Relaxed structures: P4/mmm MnPt(001) on I-42m Cu2ZnGeSe4(001)

2 cells of MnPt(001) on 1 of Cu2ZnGeSe4(001), with [100] along [100]; the film is strained by −1.6% and −1.6% in the plane and +1.7% along its normal. The learned potential PET-MAD placed the film on the substrate, for up to three pairs of terminations. DFT then relaxed up to 6 Å on each side of the interface, with the rest of the substrate held and the rest of the film rigid, and the same atoms of each slab alone.

The interface (8 Cu, 4 Ge, 16 Mn, 16 Pt, 16 Se and 4 Zn atoms), relaxed in r2SCAN+rVV10:
64
Lattice="5.5615 0 0 0 5.5615 0 0 0 50.4" pbc="T T F"
Cu 2.776 0.016 7.485
Se 4.402 1.509 7.674
Se 1.171 4.062 7.675
Zn 2.779 2.779 9.086
Ge 5.56 5.56 9.146
Se 1.375 1.36 10.584
Se 4.185 4.201 10.584
Cu 2.781 0 11.926
Cu 0 2.781 11.926
Se 4.144 1.417 13.27
Se 1.417 4.144 13.27
Zn 0 0 14.71
Ge 2.781 2.781 14.71
Se 1.417 1.417 16.149
Se 4.144 4.144 16.149
Cu 2.781 0 17.494
Cu 0 2.781 17.494
Se 4.198 1.363 18.838
Se 1.363 4.198 18.838
Ge 0 0 20.278
Zn 2.781 2.781 20.278
Se 1.363 1.363 21.717
Se 4.198 4.198 21.717
Cu 5.542 2.805 23.085
Cu 2.805 5.542 23.086
Se 4.135 1.423 24.428
Se 1.425 4.131 24.428
Zn 0.744 0.74 25.325
Ge 2.425 2.422 25.925
Cu 3.22 3.216 27.977
Se 3.015 0.143 28.249
Se 0.147 3.013 28.249
Mn 1.638 1.636 29.877
Mn 4.382 1.616 29.919
Mn 1.618 4.38 29.919
Mn 4.413 4.411 29.98
Pt 0.249 0.247 31.707
Pt 3.018 0.239 31.832
Pt 0.241 3.016 31.832
Pt 3.011 3.009 31.75
Mn 1.629 1.627 33.65
Mn 4.412 1.627 33.643
Mn 1.628 4.41 33.643
Mn 4.411 4.41 33.637
Pt 0.24 0.239 35.482
Pt 3.021 0.239 35.482
Pt 0.24 3.019 35.482
Pt 3.021 3.019 35.482
Mn 1.631 1.629 37.338
Mn 4.412 1.629 37.338
Mn 1.631 4.41 37.338
Mn 4.412 4.41 37.338
Pt 0.24 0.239 39.194
Pt 3.021 0.239 39.194
Pt 0.24 3.019 39.194
Pt 3.021 3.019 39.194
Mn 1.631 1.629 41.05
Mn 4.412 1.629 41.05
Mn 1.631 4.41 41.05
Mn 4.412 4.41 41.05
Pt 0.24 0.239 42.907
Pt 3.021 0.239 42.907
Pt 0.24 3.019 42.907
Pt 3.021 3.019 42.907

The strained slab of P4/mmm MnPt(001) alone (16 Mn and 16 Pt atoms), relaxed in r2SCAN+rVV10:
32
Lattice="5.5615 0 0 0 5.5615 0 0 0 26.88" pbc="T T F"
Mn 1.639 1.637 6.974
Mn 4.42 1.637 6.974
Mn 1.639 4.418 6.974
Mn 4.42 4.418 6.974
Pt 0.249 0.246 8.785
Pt 3.029 0.246 8.785
Pt 0.249 3.027 8.785
Pt 3.029 3.027 8.785
Mn 1.639 1.637 10.668
Mn 4.42 1.637 10.668
Mn 1.639 4.418 10.668
Mn 4.42 4.418 10.668
Pt 0.249 0.246 12.512
Pt 3.029 0.246 12.512
Pt 0.249 3.027 12.512
Pt 3.029 3.027 12.512
Mn 1.639 1.637 14.368
Mn 4.42 1.637 14.368
Mn 1.639 4.418 14.368
Mn 4.42 4.418 14.368
Pt 0.249 0.246 16.224
Pt 3.029 0.246 16.224
Pt 0.249 3.027 16.224
Pt 3.029 3.027 16.224
Mn 1.639 1.637 18.081
Mn 4.42 1.637 18.081
Mn 1.639 4.418 18.081
Mn 4.42 4.418 18.081
Pt 0.249 0.246 19.937
Pt 3.029 0.246 19.937
Pt 0.249 3.027 19.937
Pt 3.029 3.027 19.937
